Relaxed structures: Fm-3m Au(111) on R-3m Tl2O(0001)

4 cells of Au(111) on 3 of Tl2O(0001), with [1-10] along [10-10]; the film is strained by +4.6% and +4.6% in the plane and −5.9% along its normal. The learned potential PET-MAD placed the film on the substrate, for up to three pairs of terminations. DFT then relaxed up to 6 Å on each side of the interface, with the rest of the substrate held and the rest of the film rigid, and the same atoms of each slab alone.

The interface (Au20O12Tl24), relaxed in r2SCAN+rVV10:
56
Lattice="0 6.0838 0 -5.2687 -3.0419 0 0 0 48" pbc="T T F"
Tl -1.757 1.011 7.151
Tl -3.513 4.053 7.151
Tl 0 4.053 7.151
O -3.518 -0.004 8.658
O -1.762 3.038 8.658
O -0.006 6.079 8.658
Tl -3.513 2.027 10.173
Tl 0 2.027 10.173
Tl -1.756 5.069 10.173
Tl -3.513 0 13.514
Tl 0 0 13.514
Tl -1.756 3.042 13.514
O -1.756 -1.014 15.029
O -3.513 2.028 15.029
O 0 2.028 15.029
Tl -3.513 -2.028 16.539
Tl -1.756 1.014 16.539
Tl 0 4.056 16.539
Tl -3.513 0 19.887
Tl 0 0 19.887
Tl -1.756 3.042 19.887
O -1.756 -1.014 21.397
O -3.513 2.028 21.397
O 0 2.028 21.397
Tl -3.513 -2.028 22.912
Tl -1.756 1.014 22.912
Tl 0 4.056 22.912
Tl -5.249 -1.016 26.208
Tl -1.739 -1.003 26.218
Tl -3.486 2.019 26.218
O -3.507 -2.019 27.72
O -5.248 0.992 27.724
O -1.707 1.028 27.798
Tl -5.235 3.041 29.203
Tl -1.729 3.048 29.195
Tl -3.497 -0.007 29.253
Au -4.926 -0.869 31.874
Au -2.342 0.628 31.894
Au -4.944 2.221 31.901
Au -2.267 3.651 31.901
Au -4.095 0.667 34.129
Au -1.419 2.12 34.126
Au -4.035 3.701 34.125
Au -1.437 5.192 34.12
Au -3.194 -0.894 36.345
Au -0.559 0.627 36.345
Au -3.194 2.148 36.345
Au -0.559 3.669 36.345
Au -4.95 -0.895 38.576
Au -2.316 0.626 38.576
Au -4.95 2.147 38.576
Au -2.316 3.668 38.576
Au -4.071 0.629 40.843
Au -1.436 2.15 40.843
Au -4.071 3.671 40.843
Au -1.436 5.192 40.843

The strained slab of Fm-3m Au(111) alone (Au20), relaxed in r2SCAN+rVV10:
20
Lattice="0 6.0838 0 -5.2687 -3.0419 0 0 0 22.4" pbc="T T F"
Au -5.188 -2.991 6.738
Au -2.554 -1.47 6.738
Au -5.188 0.051 6.738
Au -2.554 1.572 6.738
Au -4.307 -1.462 8.975
Au -1.673 0.059 8.975
Au -4.307 1.58 8.975
Au -1.673 3.101 8.975
Au -3.43 0.06 11.196
Au -0.795 1.581 11.196
Au -3.43 3.102 11.196
Au -0.795 4.623 11.196
Au -5.186 -2.983 13.427
Au -2.552 -1.462 13.427
Au -5.186 0.059 13.427
Au -2.552 1.58 13.427
Au -4.307 -1.459 15.695
Au -1.672 0.062 15.695
Au -4.307 1.583 15.695
Au -1.672 3.104 15.695

The interface (Au20O12Tl24), relaxed in r2SCAN+rVV10:
56
Lattice="0 6.0838 0 -5.2687 -3.0419 0 0 0 48" pbc="T T F"
Tl -3.511 -2.026 7.079
Tl -5.268 1.016 7.079
Tl -1.755 1.016 7.079
O -3.517 0.001 8.585
O -0.005 0.001 8.585
O -1.761 3.043 8.585
Tl -5.268 -1.009 10.103
Tl -1.755 -1.01 10.103
Tl -3.511 2.033 10.103
Tl -3.513 -2.028 13.535
Tl -1.756 1.014 13.535
Tl 0 4.056 13.535
O -3.513 0 15.044
O 0 0 15.044
O -1.756 3.042 15.044
Tl -1.756 -1.014 16.559
Tl -3.513 2.028 16.559
Tl 0 2.028 16.559
Tl -3.513 0 19.896
Tl 0 0 19.896
Tl -1.756 3.042 19.896
O -1.756 -1.014 21.411
O -3.513 2.028 21.411
O 0 2.028 21.411
Tl -3.513 -2.028 22.921
Tl -1.756 1.014 22.921
Tl 0 4.056 22.921
Tl -3.495 -0.02 26.287
Tl -5.255 3.025 26.271
Tl -1.746 3.026 26.286
O -5.258 -1.054 27.793
O -3.533 2.03 27.804
O -1.718 5.066 27.82
Tl -5.254 0.998 29.271
Tl -1.737 0.995 29.279
Tl -3.508 4.033 29.299
Au -5.17 -2.969 31.935
Au -2.586 -1.477 31.971
Au -5.175 0.128 31.971
Au -2.503 1.561 31.969
Au -4.339 -1.435 34.199
Au -1.665 0.02 34.195
Au -4.271 1.61 34.196
Au -1.667 3.098 34.195
Au -3.432 0.052 36.418
Au -0.797 1.573 36.418
Au -3.432 3.094 36.418
Au -0.797 4.614 36.418
Au -5.188 -2.991 38.649
Au -2.554 -1.47 38.649
Au -5.188 0.051 38.649
Au -2.554 1.572 38.649
Au -4.309 -1.467 40.916
Au -1.674 0.054 40.916
Au -4.309 1.575 40.916
Au -1.674 3.095 40.916
